Relaxed structures: Ca3PdZn8

In Ca3PdZn8, one Ca atom in 9 (16-fold site) was replaced by Na or Cd. All runs used one cell of 36 atoms, in which the atoms and the lattice relaxed.

Ca3PdZn8 (C2/m), relaxed in PBEsol (our DFT code):
{"group": "C2/m", "cell": {"a": 9.253, "b": 5.341, "c": 9.133, "beta": 109.54}, "sites": [["Ca", "2a", 0, 0, 0], ["Ca", "4i", 0.1441, 0, 0.4321], ["Pd", "2d", 0, 0.5, 0.5], ["Zn", "4i", 0.0815, 0.5, 0.2457], ["Zn", "4i", 0.1674, 0.5, 0.0017], ["Zn", "8j", 0.1672, 0.2502, 0.7541]]}

Ca3PdZn8 (C2/m), relaxed in optPBE-vdW (VASP):
{"group": "C2/m", "cell": {"a": 9.468, "b": 5.468, "c": 9.346, "beta": 109.44}, "sites": [["Ca", "2a", 0, 0, 0], ["Ca", "4i", 0.1438, 0, 0.4307], ["Pd", "2d", 0, 0.5, 0.5], ["Zn", "4i", 0.0834, 0.5, 0.2481], ["Zn", "4i", 0.1671, 0.5, 0.0003], ["Zn", "8j", 0.1664, 0.2485, 0.7517]]}

Ca3PdZn8 (C2/m), relaxed in HSE06 (our DFT code):
{"group": "C2/m", "cell": {"a": 9.473, "b": 5.466, "c": 9.333, "beta": 109.49}, "sites": [["Ca", "2a", 0, 0, 0], ["Ca", "4i", 0.1442, 0, 0.4321], ["Pd", "2d", 0, 0.5, 0.5], ["Zn", "4i", 0.0813, 0.5, 0.2472], ["Zn", "4i", 0.1679, 0.5, 0.0024], ["Zn", "8j", 0.1659, 0.2509, 0.7525]]}

Na substituting for Ca (16-fold site) in Ca3PdZn8 (C2/m), 1 in 9, relaxed in r2SCAN (our DFT code):
36
Lattice="0 3.0845 -8.6792 8.0322 -4.6432 -0.0059 -8.0322 -4.6432 -0.0059" pbc="T T T"
Ca 0 -6.2 -8.671
Zn -5.35 -0.022 -8.66
Zn 0 0.017 -8.659
Zn 5.35 -0.022 -8.66
Zn -3.992 -3.887 -6.551
Zn -1.319 -3.856 -6.557
Zn 1.319 -3.856 -6.557
Zn 3.992 -3.887 -6.551
Zn -5.351 -1.586 -6.551
Zn 5.351 -1.586 -6.551
Zn 0 -1.528 -6.556
Zn -1.368 0.776 -6.546
Zn 1.368 0.776 -6.546
Na 0 -6.197 -5.008
Ca -2.678 -1.554 -4.911
Ca 2.678 -1.554 -4.911
Pd -5.32 -3.121 -4.343
Pd 0 -3.059 -4.346
Pd 5.32 -3.121 -4.343
Ca -2.602 -4.692 -3.788
Ca 2.602 -4.692 -3.788
Ca 0 0.081 -3.779
Zn -1.342 -6.976 -2.127
Zn 1.342 -6.976 -2.127
Zn -5.345 -4.643 -2.135
Zn 0 -4.635 -2.118
Zn 5.345 -4.643 -2.135
Zn -4.014 -2.34 -2.13
Zn -1.33 -2.317 -2.135
Zn 1.33 -2.317 -2.135
Zn 4.014 -2.34 -2.13
Zn 0 -6.195 -0.022
Ca -2.676 -4.645 -0.013
Ca 2.676 -4.645 -0.013
Zn -2.676 -1.549 -0.018
Zn 2.676 -1.549 -0.018

Na substituting for Ca (16-fold site) in Ca3PdZn8 (C2/m), 1 in 9, relaxed in PBEsol (our DFT code):
36
Lattice="0 3.0663 -8.6097 7.9825 -4.6124 -0.0046 -7.9825 -4.6124 -0.0046" pbc="T T T"
Ca 0 -6.156 -8.602
Zn -5.317 -0.02 -8.59
Zn 0 0.017 -8.59
Zn 5.317 -0.02 -8.59
Zn -3.969 -3.86 -6.491
Zn 3.969 -3.86 -6.491
Zn -1.314 -3.829 -6.498
Zn 1.314 -3.829 -6.498
Zn -5.316 -1.571 -6.491
Zn 5.316 -1.571 -6.491
Zn 0 -1.518 -6.498
Zn -1.358 0.77 -6.488
Zn 1.358 0.77 -6.488
Na 0 -6.154 -4.963
Ca -2.662 -1.543 -4.87
Ca 2.662 -1.543 -4.87
Pd -5.287 -3.099 -4.306
Pd 5.287 -3.099 -4.306
Pd 0 -3.038 -4.31
Ca -2.593 -4.655 -3.755
Ca 2.593 -4.655 -3.755
Ca 0 0.074 -3.749
Zn -1.334 -6.928 -2.117
Zn 1.334 -6.928 -2.117
Zn -5.312 -4.613 -2.122
Zn 0 -4.604 -2.11
Zn 5.312 -4.613 -2.122
Zn -3.989 -2.321 -2.116
Zn -1.323 -2.3 -2.122
Zn 1.323 -2.3 -2.122
Zn 3.989 -2.321 -2.116
Zn 0 -6.152 -0.023
Ca -2.659 -4.614 -0.011
Ca 2.659 -4.614 -0.011
Zn -2.659 -1.538 -0.017
Zn 2.659 -1.538 -0.017

Na substituting for Ca (16-fold site) in Ca3PdZn8 (C2/m), 1 in 9, relaxed in optPBE-vdW (VASP):
36
Lattice="0 3.1292 -8.8207 8.1676 -4.7199 -0.0093 -8.1676 -4.7199 -0.0093" pbc="T T T"
Ca 0 -6.309 -8.821
Zn -5.438 -0.029 -8.818
Zn 0 0.013 -8.816
Zn 5.438 -0.029 -8.818
Zn -4.048 -3.96 -6.635
Zn 4.048 -3.96 -6.635
Zn -1.351 -3.927 -6.64
Zn 1.351 -3.927 -6.64
Zn -5.439 -1.605 -6.632
Zn 5.439 -1.605 -6.632
Zn 0 -1.544 -6.641
Zn -1.381 0.785 -6.625
Zn 1.381 0.785 -6.625
Na 0 -6.301 -5.097
Ca -2.723 -1.583 -5.007
Ca 2.723 -1.583 -5.007
Pd -5.406 -3.178 -4.415
Pd 5.406 -3.178 -4.415
Pd 0 -3.109 -4.42
Ca -2.653 -4.768 -3.842
Ca 2.653 -4.768 -3.842
Ca 0 0.07 -3.829
Zn -1.354 -7.091 -2.198
Zn 1.354 -7.091 -2.198
Zn -5.433 -4.733 -2.202
Zn 0 -4.726 -2.184
Zn 5.433 -4.733 -2.202
Zn -4.07 -2.377 -2.194
Zn -1.361 -2.354 -2.199
Zn 1.361 -2.354 -2.199
Zn 4.07 -2.377 -2.194
Zn 0 -6.304 -0.014
Ca -2.718 -4.721 -0.02
Ca 2.718 -4.721 -0.02
Zn -2.722 -1.573 -0.006
Zn 2.722 -1.573 -0.006

Na substituting for Ca (16-fold site) in Ca3PdZn8 (C2/m), 1 in 9, relaxed in HSE06 (our DFT code):
36
Lattice="0 3.1259 -8.8079 8.1637 -4.7214 -0.0116 -8.1637 -4.7214 -0.0116" pbc="T T T"
Ca 0 -6.314 -8.815
Zn -5.432 -0.031 -8.785
Zn 0 0.011 -8.783
Zn 5.432 -0.031 -8.785
Zn -4.058 -3.954 -6.635
Zn 4.058 -3.954 -6.635
Zn -1.337 -3.92 -6.645
Zn 1.337 -3.92 -6.645
Zn -5.438 -1.626 -6.635
Zn 0 -1.566 -6.639
Zn 5.438 -1.626 -6.635
Zn -1.394 0.788 -6.626
Zn 1.394 0.788 -6.626
Na 0 -6.306 -5.094
Ca -2.723 -1.585 -4.989
Ca 2.723 -1.585 -4.989
Pd -5.401 -3.183 -4.412
Pd 5.401 -3.183 -4.412
Pd 0 -3.109 -4.414
Ca -2.639 -4.778 -3.85
Ca 2.639 -4.778 -3.85
Ca 0 0.082 -3.835
Zn -1.367 -7.104 -2.185
Zn 1.367 -7.104 -2.185
Zn -5.428 -4.72 -2.191
Zn 0 -4.709 -2.171
Zn 5.428 -4.72 -2.191
Zn -4.079 -2.391 -2.185
Zn -1.349 -2.362 -2.187
Zn 1.349 -2.362 -2.187
Zn 4.079 -2.391 -2.185
Zn 0 -6.301 -0.039
Ca -2.718 -4.723 -0.024
Ca 2.718 -4.723 -0.024
Zn -2.72 -1.578 -0.026
Zn 2.72 -1.578 -0.026

Cd substituting for Ca (16-fold site) in Ca3PdZn8 (C2/m), 1 in 9, relaxed in r2SCAN (our DFT code):
36
Lattice="0 3.069 -8.6578 8.0066 -4.6262 -0.0081 -8.0066 -4.6262 -0.0081" pbc="T T T"
Ca 0 -6.178 -8.667
Ca -2.665 -1.561 -8.662
Ca 2.665 -1.561 -8.662
Zn -5.312 -0.03 -8.636
Zn 0 0.018 -8.636
Zn 5.312 -0.03 -8.636
Zn -3.992 -3.869 -6.516
Zn -1.322 -3.857 -6.547
Zn 1.322 -3.857 -6.547
Zn 3.992 -3.869 -6.516
Zn -5.346 -1.573 -6.526
Zn 5.346 -1.573 -6.526
Zn 0 -1.54 -6.534
Zn -1.349 0.781 -6.523
Zn 1.349 0.781 -6.523
Cd 0 -6.173 -5.162
Ca -2.669 -1.551 -4.891
Ca 2.669 -1.551 -4.891
Pd -5.349 -3.087 -4.323
Pd 0 -3.106 -4.336
Pd 5.349 -3.087 -4.323
Ca -2.581 -4.682 -3.784
Ca 2.581 -4.682 -3.784
Ca 0 0.094 -3.777
Zn -1.338 -6.95 -2.124
Zn 1.338 -6.95 -2.124
Zn -5.329 -4.63 -2.131
Zn 0 -4.621 -2.112
Zn 5.329 -4.63 -2.131
Zn -3.997 -2.329 -2.124
Zn -1.33 -2.314 -2.131
Zn 1.33 -2.314 -2.131
Zn 3.997 -2.329 -2.124
Zn 0 -6.17 -0.033
Zn -2.669 -1.545 -0.009
Zn 2.669 -1.545 -0.009

Cd substituting for Ca (16-fold site) in Ca3PdZn8 (C2/m), 1 in 9, relaxed in PBEsol (our DFT code):
36
Lattice="0 3.0496 -8.5877 7.9547 -4.596 -0.0077 -7.9547 -4.596 -0.0077" pbc="T T T"
Ca 0 -6.138 -8.59
Ca -2.648 -1.549 -8.588
Ca 2.648 -1.549 -8.588
Zn -5.282 -0.027 -8.568
Zn 0 0.014 -8.567
Zn 5.282 -0.027 -8.568
Zn -3.967 -3.843 -6.46
Zn -1.313 -3.836 -6.487
Zn 1.313 -3.836 -6.487
Zn 3.967 -3.843 -6.46
Zn -5.316 -1.558 -6.467
Zn 5.316 -1.558 -6.467
Zn 0 -1.53 -6.476
Zn -1.335 0.778 -6.463
Zn 1.335 0.778 -6.463
Cd 0 -6.134 -5.077
Ca -2.652 -1.54 -4.855
Ca 2.652 -1.54 -4.855
Pd -5.318 -3.064 -4.29
Pd 0 -3.09 -4.302
Pd 5.318 -3.064 -4.29
Ca -2.576 -4.645 -3.755
Ca 2.576 -4.645 -3.755
Ca 0 0.079 -3.745
Zn -1.326 -6.902 -2.121
Zn 1.326 -6.902 -2.121
Zn -5.295 -4.601 -2.12
Zn 0 -4.595 -2.109
Zn 5.295 -4.601 -2.12
Zn -3.972 -2.312 -2.113
Zn -1.323 -2.301 -2.12
Zn 1.323 -2.301 -2.12
Zn 3.972 -2.312 -2.113
Zn 0 -6.13 -0.035
Zn -2.65 -1.535 -0.01
Zn 2.65 -1.535 -0.01

Cd substituting for Ca (16-fold site) in Ca3PdZn8 (C2/m), 1 in 9, relaxed in optPBE-vdW (VASP):
36
Lattice="0 3.1213 -8.7993 8.1513 -4.707 -0.0089 -8.1513 -4.707 -0.0089" pbc="T T T"
Ca 0 -6.286 -8.795
Zn -5.407 -0.036 -8.788
Zn 0 0.02 -8.787
Zn 5.407 -0.036 -8.788
Zn -2.717 1.55 -8.801
Zn 2.717 1.55 -8.801
Zn -4.046 -3.947 -6.599
Zn -1.36 -3.907 -6.631
Zn 1.36 -3.907 -6.631
Zn 4.046 -3.947 -6.599
Zn -5.42 -1.599 -6.613
Zn 5.42 -1.599 -6.613
Zn 0 -1.54 -6.609
Zn -1.382 0.778 -6.607
Zn 1.382 0.778 -6.607
Cd 0 -6.281 -5.232
Ca -2.717 -1.577 -4.982
Ca 2.717 -1.577 -4.982
Pd -5.425 -3.152 -4.394
Pd 5.425 -3.152 -4.394
Pd 0 -3.14 -4.408
Ca -2.621 -4.77 -3.842
Ca 2.621 -4.77 -3.842
Ca 0 0.103 -3.832
Zn -1.356 -7.071 -2.175
Zn 1.356 -7.071 -2.175
Zn -5.421 -4.721 -2.195
Zn 0 -4.713 -2.164
Zn 5.421 -4.721 -2.195
Zn -4.057 -2.369 -2.189
Zn -1.359 -2.351 -2.196
Zn 1.359 -2.351 -2.196
Zn 4.057 -2.369 -2.189
Zn 0 -6.276 -0.015
Ca -2.711 -4.711 -0.017
Ca 2.711 -4.711 -0.017

Cd substituting for Ca (16-fold site) in Ca3PdZn8 (C2/m), 1 in 9, relaxed in HSE06 (our DFT code):
36
Lattice="0 3.1163 -8.7731 8.1375 -4.703 -0.0101 -8.1375 -4.703 -0.0101" pbc="T T T"
Ca 0 -6.284 -8.778
Zn -5.398 -0.034 -8.746
Zn 0 0.014 -8.747
Zn 5.398 -0.034 -8.746
Zn -4.063 -3.931 -6.589
Zn -1.335 -3.928 -6.62
Zn 1.335 -3.928 -6.62
Zn 4.063 -3.931 -6.589
Zn -5.443 -1.606 -6.594
Zn 0 -1.577 -6.607
Zn 5.443 -1.606 -6.594
Zn -1.37 0.802 -6.59
Zn 1.37 0.802 -6.59
Cd 0 -6.278 -5.188
Ca -2.713 -1.578 -4.963
Ca 2.713 -1.578 -4.963
Pd 0 -3.156 -4.396
Pd -5.434 -3.142 -4.383
Pd 5.434 -3.142 -4.383
Ca -2.625 -4.76 -3.837
Ca 2.625 -4.76 -3.837
Ca 0 0.092 -3.826
Zn -1.365 -7.068 -2.182
Zn 1.365 -7.068 -2.182
Zn -5.413 -4.703 -2.179
Zn 0 -4.697 -2.169
Zn 5.413 -4.703 -2.179
Zn -4.063 -2.374 -2.171
Zn -1.349 -2.357 -2.179
Zn 1.349 -2.357 -2.179
Zn 4.063 -2.374 -2.171
Zn 0 -6.273 -0.049
Ca -2.709 -4.707 -0.014
Ca 2.709 -4.707 -0.014
Zn -2.709 -1.57 -0.015
Zn 2.709 -1.57 -0.015
